Relaxed structures from a DFT study of Be on In's site in In2O3 (Ia-3)

They can include metastable forms and reference structures, such as a clean host or a free molecule. Learned potentials proposed many of the starting structures, and made any amorphous part.

A periodic cell (1 Be, 63 In and 96 O atoms, net moment 1 μB), relaxed in HSE06:
160
Lattice="0 -10.157 -10.157 0 -10.157 10.157 -10.157 0 10.157" pbc="T T T"
In -2.181 -10.174 -7.635
In -0.001 -7.622 -7.277
O -0.944 -11.595 -6.426
O -1.414 -8.817 -6.075
In -0.024 -15.228 -5.056
In -2.541 -12.349 -5.077
In -0.002 -10.157 -5.08
O -1.432 -13.887 -4.09
O -3.611 -8.817 -4.113
O -4.083 -11.599 -3.736
O -1.331 -11.12 -3.655
O -1.005 -6.487 -3.731
In -0.01 -12.68 -2.866
In -2.227 -5.087 -2.551
In -2.206 -15.227 -2.52
In -2.893 -10.15 -2.545
In -5.072 -12.688 -2.193
In -0.016 -7.616 -2.192
O -3.736 -14.261 -1.405
O -6.419 -11.165 -1.371
O -1.341 -9.188 -1.41
O -0.974 -3.657 -1.353
O -0.973 -13.8 -1.327
O -4.103 -8.731 -1.329
O -1.409 -16.569 -0.972
O -3.644 -11.498 -0.96
O -1.425 -6.416 -0.969
In -0.01 -15.221 0.019
In -2.539 -13.03 0.018
In -7.61 -12.359 0.005
In -5.074 -10.16 0.003
In -2.554 -7.963 -0.007
In -2.533 -2.886 -0.008
O -3.648 -16.587 0.976
O -1.403 -11.488 0.99
O -6.512 -8.815 0.966
O -3.664 -6.424 0.971
O -1.4 -1.352 0.951
O -0.935 -18.902 1.317
O -4.103 -3.665 1.333
O -1.345 -14.248 1.444
O -4.111 -13.819 1.354
O -6.041 -11.579 1.373
O -8.808 -11.129 1.411
O -3.737 -9.187 1.439
O -0.984 -8.713 1.363
O -6.426 -6.051 1.413
O -1.342 -4.116 1.418
In -5.086 -7.622 2.193
In -7.272 -10.166 2.541
In -2.897 -5.076 2.531
In -2.895 -15.231 2.553
In -2.188 -10.145 2.555
In -5.079 -12.708 2.902
In -0.049 -7.556 2.891
In -5.061 -2.558 2.889
O -3.71 -0.997 3.645
O -4.12 -16.658 3.737
O -1.353 -16.208 3.664
O -6.443 -14.294 3.672
O -9.186 -13.877 3.736
O -3.725 -11.126 3.663
O -8.807 -9.189 3.662
O -6.053 -8.745 3.734
O -4.111 -6.506 3.734
O -1.357 -6.021 3.67
O -6.424 -4.128 3.658
O -0.946 -11.533 3.758
O -3.684 -13.9 4.127
O -6.501 -11.523 4.125
O -1.384 -8.783 4.143
O -8.75 -6.42 4.115
O -3.654 -3.752 4.11
In -2.555 -17.441 5.071
In -5.151 -15.308 5.068
In -0.011 -15.228 5.082
In -7.63 -13.054 5.093
In -2.536 -12.35 5.069
In -5.085 -10.163 5.079
In -7.623 -7.961 5.079
In -2.56 -7.26 5.089
In -5.087 -5.077 5.082
In -7.619 -2.872 5.079
Be -8.031 -17.482 5.454
O -6.769 -16.69 6.04
O -3.665 -8.815 6.032
O -1.429 -13.878 6.054
O -8.733 -11.502 6.061
O -6.51 -6.42 6.05
O -6.061 -13.87 6.42
O -4.103 -11.585 6.415
O -9.195 -8.729 6.426
O -0.994 -6.494 6.432
O -6.057 -3.653 6.427
O -3.827 -16.23 6.5
O -8.835 -14.258 6.513
O -1.324 -11.094 6.495
O -6.427 -9.184 6.5
O -3.745 -6.043 6.505
O -8.818 -4.076 6.502
O -6.235 -19.497 6.641
In -5.149 -17.83 7.249
In 0.001 -12.675 7.28
In -5.085 -7.616 7.27
In -7.292 -15.248 7.627
In -7.965 -10.15 7.624
In -2.875 -10.147 7.603
In -7.274 -5.068 7.623
In -10.117 -17.75 7.922
In -5.077 -12.714 7.942
O -3.738 -14.27 8.729
O -6.413 -11.139 8.711
O -1.302 -9.165 8.683
O -8.815 -6.047 8.744
O -6.055 -16.657 8.797
O -8.825 -16.188 8.761
O -9.179 -11.569 8.841
O -4.077 -8.729 8.785
O -6.047 -6.498 8.807
O -9.164 -1.402 8.788
O -8.716 -18.961 9.105
O -6.499 -13.895 9.181
O -3.638 -11.509 9.156
O -8.745 -8.802 9.19
O -6.497 -3.751 9.193
In -5.081 -15.245 10.146
In -5.045 -10.163 10.114
In -2.511 -7.959 10.142
In -7.618 -17.429 10.15
In -7.604 -12.351 10.153
In -10.151 -10.137 10.177
In -7.606 -7.274 10.151
In -10.155 -5.069 10.152
In -5.076 -5.086 10.164
O -6.46 -8.822 11.042
O -8.737 -13.863 11.142
O -8.728 -3.743 11.138
O -9.185 -16.648 11.506
O -6.009 -11.612 11.46
O -3.687 -9.208 11.524
O -9.181 -6.486 11.541
O -8.793 -11.075 11.631
O -6.422 -6.068 11.581
In -5.057 -7.65 12.341
In -10.145 -2.552 12.346
In -10.148 -12.672 12.375
In -7.964 -15.235 12.701
In -7.119 -10.174 12.66
In -7.955 -5.124 12.722
O -8.905 -9.318 13.568
O -5.937 -8.857 13.778
O -9.19 -13.809 13.904
O -6.484 -11.55 14.254
O -8.751 -6.57 14.399
In -5.089 -10.137 15.227
In -10.132 -10.086 15.287
O -8.734 -11.425 16.202
O -8.967 -8.462 16.383
In -7.875 -10.117 17.732
In -10.137 -10.159 20.279

The perfect supercell (64 In and 96 O atoms), relaxed in HSE06:
160
Lattice="0 -10.157 -10.157 0 -10.157 10.157 -10.157 0 10.157" pbc="T T T"
In -2.194 -10.157 -7.618
In 0 -7.618 -7.272
O -0.97 -11.577 -6.423
O -1.42 -8.813 -6.049
In -2.539 -12.351 -5.078
In 0 -10.157 -5.078
In 0 -5.078 -5.078
O -1.42 -13.891 -4.108
O -3.658 -8.813 -4.108
O -4.108 -11.577 -3.734
O -1.344 -11.127 -3.658
O -0.97 -6.499 -3.734
In 0 -12.696 -2.884
In -2.194 -15.235 -2.539
In -2.884 -10.157 -2.539
In -2.194 -5.078 -2.539
In 0 -17.775 -2.194
In -5.078 -12.696 -2.194
In 0 -7.618 -2.194
O -3.734 -14.265 -1.42
O -6.423 -11.127 -1.42
O -1.344 -9.187 -1.42
O -0.97 -13.815 -1.344
O -4.108 -8.736 -1.344
O -0.97 -3.658 -1.344
O -1.42 -16.58 -0.97
O -3.658 -11.501 -0.97
O -1.42 -6.423 -0.97
In 0 -15.235 0
In -2.539 -13.041 0
In -7.618 -12.351 0
In -5.078 -10.157 0
In 0 -10.157 0
In -2.539 -7.963 0
In -5.078 -5.078 0
In 0 -5.078 0
In -2.539 -2.884 0
In 0 0 0
O -3.658 -16.58 0.97
O -1.42 -11.501 0.97
O -6.499 -8.813 0.97
O -3.658 -6.423 0.97
O -1.42 -1.344 0.97
O -0.97 -18.893 1.344
O -4.108 -13.815 1.344
O -6.049 -11.577 1.344
O -0.97 -8.736 1.344
O -4.108 -3.658 1.344
O -1.344 -14.265 1.42
O -8.813 -11.127 1.42
O -3.734 -9.187 1.42
O -6.423 -6.049 1.42
O -1.344 -4.108 1.42
In 0 -12.696 2.194
In -5.078 -7.618 2.194
In 0 -2.539 2.194
In -2.884 -15.235 2.539
In -7.272 -10.157 2.539
In -2.194 -10.157 2.539
In -2.884 -5.078 2.539
In -5.078 -12.696 2.884
In 0 -7.618 2.884
In -5.078 -2.539 2.884
O -4.108 -16.656 3.734
O -1.344 -16.206 3.658
O -6.423 -14.265 3.658
O -9.187 -13.815 3.734
O -0.97 -11.577 3.734
O -3.734 -11.127 3.658
O -8.813 -9.187 3.658
O -6.049 -8.736 3.734
O -4.108 -6.499 3.734
O -1.344 -6.049 3.658
O -6.423 -4.108 3.658
O -3.734 -0.97 3.658
O -3.658 -13.891 4.108
O -6.499 -11.501 4.108
O -1.42 -8.813 4.108
O -8.736 -6.423 4.108
O -3.658 -3.734 4.108
In -2.539 -17.429 5.078
In -5.078 -15.235 5.078
In -7.618 -13.041 5.078
In -2.539 -12.351 5.078
In -5.078 -10.157 5.078
In 0 -10.157 5.078
In -7.618 -7.963 5.078
In -2.539 -7.272 5.078
In -5.078 -5.078 5.078
In 0 -5.078 5.078
In -7.618 -2.884 5.078
In -5.078 0 5.078
O -6.499 -16.58 6.049
O -1.42 -13.891 6.049
O -8.736 -11.501 6.049
O -3.658 -8.813 6.049
O -6.499 -6.423 6.049
O -6.049 -13.815 6.423
O -4.108 -11.577 6.423
O -9.187 -8.736 6.423
O -0.97 -6.499 6.423
O -6.049 -3.658 6.423
O -6.423 -19.344 6.499
O -3.734 -16.206 6.499
O -8.813 -14.265 6.499
O -1.344 -11.127 6.499
O -6.423 -9.187 6.499
O -3.734 -6.049 6.499
O -8.813 -4.108 6.499
In -5.078 -17.775 7.272
In 0 -12.696 7.272
In -5.078 -7.618 7.272
In -7.272 -15.235 7.618
In -7.963 -10.157 7.618
In -2.884 -10.157 7.618
In -7.272 -5.078 7.618
In -5.078 -12.696 7.963
O -8.813 -16.206 8.736
O -3.734 -14.265 8.736
O -6.423 -11.127 8.736
O -1.344 -9.187 8.736
O -8.813 -6.049 8.736
O -6.049 -16.656 8.813
O -9.187 -11.577 8.813
O -4.108 -8.736 8.813
O -6.049 -6.499 8.813
O -9.187 -1.42 8.813
O -8.736 -18.97 9.187
O -6.499 -13.891 9.187
O -3.658 -11.501 9.187
O -8.736 -8.813 9.187
O -6.499 -3.734 9.187
In -7.618 -17.429 10.157
In -7.618 -12.351 10.157
In -5.078 -10.157 10.157
In -2.539 -7.963 10.157
In -7.618 -7.272 10.157
In -5.078 -5.078 10.157
O -8.736 -13.891 11.127
O -6.499 -8.813 11.127
O -8.736 -3.734 11.127
O -9.187 -16.656 11.501
O -6.049 -11.577 11.501
O -9.187 -6.499 11.501
O -8.813 -11.127 11.577
O -3.734 -9.187 11.577
O -6.423 -6.049 11.577
In -5.078 -7.618 12.351
In -7.963 -15.235 12.696
In -7.272 -10.157 12.696
In -7.963 -5.078 12.696
O -8.813 -9.187 13.815
O -9.187 -13.815 13.891
O -6.049 -8.736 13.891
O -6.499 -11.501 14.265
O -8.736 -6.423 14.265
In -7.618 -7.963 15.235
O -8.736 -11.501 16.206
O -9.187 -8.736 16.58
In -7.963 -10.157 17.775

A periodic cell (1 Be, 63 In and 96 O atoms, charge +1, net moment 2 μB), relaxed in HSE06:
160
Lattice="0 -10.157 -10.157 0 -10.157 10.157 -10.157 0 10.157" pbc="T T T"
In -2.197 -10.156 -7.614
In -0.002 -7.621 -7.278
O -0.936 -11.621 -6.42
O -1.416 -8.824 -6.049
In -2.529 -12.368 -5.07
In -5.076 -10.153 -5.077
O -1.403 -13.915 -4.098
O -3.652 -8.813 -4.114
O -4.096 -11.572 -3.737
O -1.335 -11.135 -3.661
O -0.966 -6.503 -3.734
In -2.21 -15.242 -2.52
In -2.867 -10.148 -2.541
In -2.194 -5.092 -2.546
In -0.013 -17.797 -2.168
In -5.074 -12.676 -2.206
O -3.739 -14.243 -1.424
O -6.41 -11.123 -1.413
O -1.328 -9.176 -1.408
O -0.97 -13.815 -1.339
O -4.087 -8.718 -1.347
O -0.941 -3.659 -1.327
O -3.646 -11.486 -0.973
O -1.385 -6.405 -0.959
O -1.439 -16.58 -0.934
In -5.08 -15.21 -0.019
In -0.003 -15.234 0.005
In -2.529 -13.019 -0.002
In -7.587 -12.372 0.026
In -5.061 -10.135 -0.011
In -2.517 -7.943 0.005
In -5.071 -5.078 -0.007
In -2.538 -2.885 -0.017
In -0.001 -0.009 -0.006
O -3.729 -16.577 0.974
O -1.409 -11.471 0.977
O -6.489 -8.806 0.969
O -3.645 -6.409 0.971
O -1.423 -1.35 0.967
O -0.97 -18.907 1.347
O -4.113 -13.802 1.332
O -6.038 -11.55 1.337
O -4.075 -3.655 1.341
O -1.353 -14.25 1.425
O -8.804 -11.183 1.411
O -3.705 -9.172 1.42
O -0.917 -8.675 1.36
O -6.418 -6.04 1.409
O -1.276 -4.112 1.41
Be -7.337 -14.853 2.13
In -5.075 -7.611 2.191
In -2.9 -15.226 2.529
In -7.266 -10.151 2.534
In -2.876 -5.077 2.544
In -2.192 -10.159 2.55
In -5.094 -12.682 2.865
In -5.067 -2.535 2.883
In -0.02 -7.644 3.033
O -6.621 -14.246 3.426
O -8.812 -9.2 3.643
O -6.42 -4.103 3.649
O -4.137 -16.645 3.717
O -1.369 -16.209 3.652
O -0.982 -11.595 3.745
O -3.736 -11.133 3.657
O -6.048 -8.74 3.73
O -4.128 -6.497 3.734
O -1.385 -6.044 3.692
O -3.714 -0.974 3.663
O -9.36 -13.622 3.887
O -3.738 -13.896 4.098
O -6.49 -11.506 4.107
O -1.455 -8.843 4.143
O -8.747 -6.429 4.1
O -3.654 -3.734 4.106
In -5.129 -15.265 5.029
In -2.542 -17.43 5.075
In -0.006 -15.238 5.068
In -7.578 -13.034 5.086
In -2.56 -12.369 5.08
In -10.149 -10.164 5.078
In -5.077 -10.155 5.076
In -0.008 -10.19 5.11
In -7.62 -7.963 5.071
In -2.578 -7.275 5.091
In -5.086 -5.075 5.074
In -7.617 -2.884 5.071
In 0 -5.172 5.156
O -6.502 -16.575 6.038
O -1.435 -13.903 6.046
O -8.725 -11.51 6.046
O -6.511 -6.422 6.05
O -3.669 -8.821 6.06
O -6.038 -13.828 6.36
O -4.116 -11.583 6.42
O -9.186 -8.736 6.418
O -6.049 -3.65 6.419
O -6.423 -19.337 6.503
O -3.739 -16.204 6.475
O -8.794 -14.268 6.49
O -1.353 -11.154 6.517
O -6.425 -9.186 6.493
O -1.022 -6.541 6.472
O -3.756 -6.042 6.505
O -8.82 -4.122 6.49
In -5.072 -17.772 7.266
In -10.149 -12.703 7.276
In -5.083 -7.622 7.268
In -7.274 -15.25 7.612
In -7.959 -10.158 7.612
In -2.888 -10.162 7.622
In -7.268 -5.065 7.598
In -5.077 -12.699 7.948
In -10.147 -7.611 7.963
O -8.823 -16.216 8.732
O -3.724 -14.267 8.726
O -6.417 -11.124 8.737
O -6.049 -16.654 8.806
O -9.183 -11.567 8.81
O -1.356 -9.198 8.753
O -4.117 -8.737 8.818
O -6.028 -6.48 8.806
O -8.789 -6.013 8.775
O -9.169 -1.466 8.848
O -8.736 -18.987 9.209
O -6.489 -13.888 9.156
O -3.659 -11.505 9.184
O -8.714 -8.791 9.174
O -6.512 -3.723 9.176
In -7.613 -12.349 10.149
In -7.56 -7.261 10.111
In -7.618 -17.428 10.156
In -5.072 -10.155 10.163
In -10.135 -10.136 10.164
In -2.559 -7.964 10.171
In -10.109 -5.047 10.165
O -8.734 -13.885 11.12
O -6.487 -8.761 11.137
O -9.324 -6.736 11.41
O -8.503 -3.909 11.402
O -9.187 -16.653 11.501
O -6.043 -11.563 11.502
O -8.8 -11.12 11.572
O -3.741 -9.176 11.59
O -6.58 -5.89 11.571
In -10.151 -2.537 12.29
In -10.151 -12.687 12.352
In -5.121 -7.593 12.361
In -7.961 -15.234 12.691
In -7.273 -10.157 12.71
O -9.186 -13.817 13.887
O -8.82 -9.244 13.852
O -6.063 -8.733 13.894
O -6.485 -11.503 14.267
O -8.849 -6.492 14.362
In -7.643 -7.964 15.249
O -8.729 -11.52 16.228
O -9.202 -8.772 16.616
In -10.15 -12.708 17.431
In -7.953 -10.167 17.788

A periodic cell (1 Be, 63 In and 96 O atoms, net moment 1 μB), relaxed in HSE06:
160
Lattice="0 -10.157 -10.157 0 -10.157 10.157 -10.157 0 10.157" pbc="T T T"
In -2.197 -10.157 -7.619
In -0.004 -7.62 -7.274
O -0.935 -11.617 -6.426
O -1.42 -8.824 -6.05
In -2.528 -12.37 -5.076
O -1.404 -13.917 -4.103
O -3.653 -8.814 -4.115
O -4.101 -11.574 -3.742
O -1.339 -11.142 -3.667
O -0.965 -6.507 -3.741
In -2.213 -15.248 -2.525
In -2.873 -10.155 -2.543
In -2.185 -5.1 -2.532
In -0.012 -17.797 -2.174
In -5.081 -12.682 -2.207
O -3.741 -14.253 -1.426
O -6.418 -11.124 -1.413
O -1.335 -9.192 -1.424
O -0.973 -13.825 -1.345
O -4.098 -8.726 -1.349
O -0.922 -3.688 -1.306
O -3.655 -11.494 -0.978
O -1.427 -6.429 -0.974
O -1.434 -16.585 -0.938
In -0.004 -15.238 0.003
In -2.535 -13.031 -0.005
In -7.59 -12.378 0.033
In -5.073 -10.139 -0.011
In -2.523 -7.967 0.013
In -5.065 -5.079 -0.005
In -2.519 -2.89 -0.019
O -3.708 -16.577 0.971
O -1.412 -11.51 0.971
O -6.506 -8.803 0.97
O -3.646 -6.412 0.975
O -1.417 -1.344 0.964
O -0.971 -18.901 1.349
O -4.11 -13.8 1.334
O -6.04 -11.548 1.343
O -4.076 -3.653 1.341
O -1.35 -14.27 1.423
O -8.808 -11.15 1.409
O -3.748 -9.183 1.425
O -0.996 -8.769 1.368
O -6.42 -6.038 1.409
O -1.283 -4.094 1.423
Be -7.334 -14.854 2.142
In -0.001 -12.691 2.191
In -5.079 -7.612 2.191
In -2.9 -15.228 2.527
In -2.192 -10.153 2.549
In -7.268 -10.147 2.536
In -2.876 -5.073 2.547
In -5.094 -12.682 2.868
In -5.07 -2.534 2.881
O -6.614 -14.249 3.46
O -8.815 -9.197 3.647
O -6.423 -4.103 3.648
O -4.131 -16.643 3.719
O -1.366 -16.208 3.653
O -0.983 -11.596 3.744
O -3.735 -11.13 3.662
O -6.054 -8.737 3.734
O -4.131 -6.497 3.735
O -1.383 -6.035 3.679
O -3.713 -0.975 3.66
O -9.363 -13.614 3.896
O -3.732 -13.893 4.1
O -6.49 -11.503 4.11
O -1.423 -8.814 4.121
O -8.745 -6.428 4.101
O -3.662 -3.732 4.109
In -5.132 -15.262 5.027
In -5.077 -20.306 5.075
In -2.542 -17.427 5.078
In -0.006 -15.238 5.073
In -7.577 -13.034 5.091
In -2.554 -12.364 5.082
In -10.151 -10.165 5.079
In -5.076 -10.15 5.079
In -0.011 -10.163 5.086
In -7.624 -7.965 5.079
In -2.56 -7.284 5.073
In -0.002 -5.18 5.148
In -5.088 -5.079 5.077
In -7.621 -2.881 5.071
O -6.497 -16.576 6.044
O -8.725 -11.507 6.049
O -1.437 -13.901 6.055
O -3.669 -8.817 6.06
O -6.512 -6.424 6.051
O -6.035 -13.825 6.37
O -4.116 -11.582 6.423
O -9.192 -8.737 6.414
O -6.053 -3.655 6.416
O -6.426 -19.338 6.5
O -3.739 -16.201 6.478
O -8.794 -14.267 6.495
O -1.35 -11.148 6.515
O -6.427 -9.187 6.498
O -1.027 -6.54 6.475
O -3.758 -6.049 6.504
O -8.818 -4.112 6.48
In -5.072 -17.772 7.264
In -10.149 -12.707 7.275
In -5.095 -7.616 7.285
In -7.271 -15.248 7.613
In -7.965 -10.15 7.624
In -2.887 -10.16 7.621
In -7.281 -5.077 7.608
In -5.072 -12.697 7.957
In -10.149 -7.613 7.972
O -8.82 -16.215 8.731
O -3.722 -14.263 8.728
O -6.416 -11.124 8.739
O -8.819 -6.015 8.727
O -6.047 -16.653 8.808
O -9.186 -11.58 8.812
O -1.355 -9.196 8.753
O -4.113 -8.736 8.817
O -6.064 -6.497 8.831
O -9.172 -1.462 8.845
O -8.737 -18.981 9.203
O -6.487 -13.888 9.162
O -3.655 -11.503 9.189
O -8.722 -8.81 9.173
O -6.51 -3.722 9.165
In -5.087 -5.065 10.136
In -7.619 -17.426 10.154
In -7.616 -12.348 10.15
In -10.148 -10.14 10.168
In -5.08 -10.142 10.163
In -2.557 -7.965 10.173
In -7.657 -7.225 10.201
In -10.117 -5.138 10.237
O -8.734 -13.892 11.117
O -6.495 -8.751 11.141
O -9.29 -6.658 11.392
O -8.454 -3.835 11.429
O -9.187 -16.657 11.501
O -6.043 -11.56 11.501
O -8.801 -11.128 11.571
O -3.743 -9.175 11.59
O -6.504 -5.855 11.599
In -10.132 -2.534 12.282
In -5.131 -7.573 12.353
In -7.963 -15.233 12.691
In -7.274 -10.147 12.703
In -10.124 -7.584 13.05
O -8.813 -9.227 13.826
O -9.19 -13.819 13.882
O -6.053 -8.726 13.896
O -6.486 -11.502 14.264
O -8.856 -6.498 14.395
In -7.651 -7.962 15.243
O -8.739 -11.515 16.219
O -9.202 -8.775 16.617
In -10.153 -12.714 17.442
In -7.96 -10.171 17.781
In -10.155 -10.159 20.307

The perfect supercell (64 In and 96 O atoms), relaxed in DD-r2SCAN:
160
Lattice="0 -10.157 -10.157 0 -10.157 10.157 -10.157 0 10.157" pbc="T T T"
In -2.194 -10.157 -7.618
In 0 -7.618 -7.272
O -0.97 -11.575 -6.425
O -1.418 -8.811 -6.049
In -2.539 -12.351 -5.078
In 0 -10.157 -5.078
In 0 -5.078 -5.078
O -1.418 -13.889 -4.108
O -3.66 -8.811 -4.108
O -4.108 -11.575 -3.732
O -1.346 -11.127 -3.66
O -0.97 -6.497 -3.732
In 0 -12.696 -2.885
In -2.194 -15.235 -2.539
In -2.885 -10.157 -2.539
In -2.194 -5.078 -2.539
In 0 -17.775 -2.194
In -5.078 -12.696 -2.194
In 0 -7.618 -2.194
O -3.732 -14.265 -1.418
O -6.425 -11.127 -1.418
O -1.346 -9.187 -1.418
O -0.97 -13.817 -1.346
O -4.108 -8.739 -1.346
O -0.97 -3.66 -1.346
O -1.418 -16.582 -0.97
O -3.66 -11.503 -0.97
O -1.418 -6.425 -0.97
In 0 -15.235 0
In -2.539 -13.042 0
In -7.618 -12.351 0
In -5.078 -10.157 0
In 0 -10.157 0
In -2.539 -7.963 0
In -5.078 -5.078 0
In 0 -5.078 0
In -2.539 -2.885 0
In 0 0 0
O -3.66 -16.582 0.97
O -1.418 -11.503 0.97
O -6.497 -8.811 0.97
O -3.66 -6.425 0.97
O -1.418 -1.346 0.97
O -0.97 -18.896 1.346
O -4.108 -13.817 1.346
O -6.049 -11.575 1.346
O -0.97 -8.739 1.346
O -4.108 -3.66 1.346
O -1.346 -14.265 1.418
O -8.811 -11.127 1.418
O -3.732 -9.187 1.418
O -6.425 -6.049 1.418
O -1.346 -4.108 1.418
In 0 -12.696 2.194
In -5.078 -7.618 2.194
In 0 -2.539 2.194
In -2.885 -15.235 2.539
In -7.272 -10.157 2.539
In -2.194 -10.157 2.539
In -2.885 -5.078 2.539
In -5.078 -12.696 2.885
In 0 -7.618 2.885
In -5.078 -2.539 2.885
O -4.108 -16.654 3.732
O -1.346 -16.206 3.66
O -6.425 -14.265 3.66
O -9.187 -13.817 3.732
O -0.97 -11.575 3.732
O -3.732 -11.127 3.66
O -8.811 -9.187 3.66
O -6.049 -8.739 3.732
O -4.108 -6.497 3.732
O -1.346 -6.049 3.66
O -6.425 -4.108 3.66
O -3.732 -0.97 3.66
O -3.66 -13.889 4.108
O -6.497 -11.503 4.108
O -1.418 -8.811 4.108
O -8.739 -6.425 4.108
O -3.66 -3.732 4.108
In -2.539 -17.429 5.078
In -5.078 -15.235 5.078
In -7.618 -13.042 5.078
In -2.539 -12.351 5.078
In -5.078 -10.157 5.078
In 0 -10.157 5.078
In -7.618 -7.963 5.078
In -2.539 -7.272 5.078
In -5.078 -5.078 5.078
In 0 -5.078 5.078
In -7.618 -2.885 5.078
In -5.078 0 5.078
O -6.497 -16.582 6.049
O -1.418 -13.889 6.049
O -8.739 -11.503 6.049
O -3.66 -8.811 6.049
O -6.497 -6.425 6.049
O -6.049 -13.817 6.425
O -4.108 -11.575 6.425
O -9.187 -8.739 6.425
O -0.97 -6.497 6.425
O -6.049 -3.66 6.425
O -6.425 -19.344 6.497
O -3.732 -16.206 6.497
O -8.811 -14.265 6.497
O -1.346 -11.127 6.497
O -6.425 -9.187 6.497
O -3.732 -6.049 6.497
O -8.811 -4.108 6.497
In -5.078 -17.775 7.272
In 0 -12.696 7.272
In -5.078 -7.618 7.272
In -7.272 -15.235 7.618
In -7.963 -10.157 7.618
In -2.885 -10.157 7.618
In -7.272 -5.078 7.618
In -5.078 -12.696 7.963
O -8.811 -16.206 8.739
O -3.732 -14.265 8.739
O -6.425 -11.127 8.739
O -1.346 -9.187 8.739
O -8.811 -6.049 8.739
O -6.049 -16.654 8.811
O -9.187 -11.575 8.811
O -4.108 -8.739 8.811
O -6.049 -6.497 8.811
O -9.187 -1.418 8.811
O -8.739 -18.968 9.187
O -6.497 -13.889 9.187
O -3.66 -11.503 9.187
O -8.739 -8.811 9.187
O -6.497 -3.732 9.187
In -7.618 -17.429 10.157
In -7.618 -12.351 10.157
In -5.078 -10.157 10.157
In -2.539 -7.963 10.157
In -7.618 -7.272 10.157
In -5.078 -5.078 10.157
O -8.739 -13.889 11.127
O -6.497 -8.811 11.127
O -8.739 -3.732 11.127
O -9.187 -16.654 11.503
O -6.049 -11.575 11.503
O -9.187 -6.497 11.503
O -8.811 -11.127 11.575
O -3.732 -9.187 11.575
O -6.425 -6.049 11.575
In -5.078 -7.618 12.351
In -7.963 -15.235 12.696
In -7.272 -10.157 12.696
In -7.963 -5.078 12.696
O -8.811 -9.187 13.817
O -9.187 -13.817 13.889
O -6.049 -8.739 13.889
O -6.497 -11.503 14.265
O -8.739 -6.425 14.265
In -7.618 -7.963 15.235
O -8.739 -11.503 16.206
O -9.187 -8.739 16.582
In -7.963 -10.157 17.775
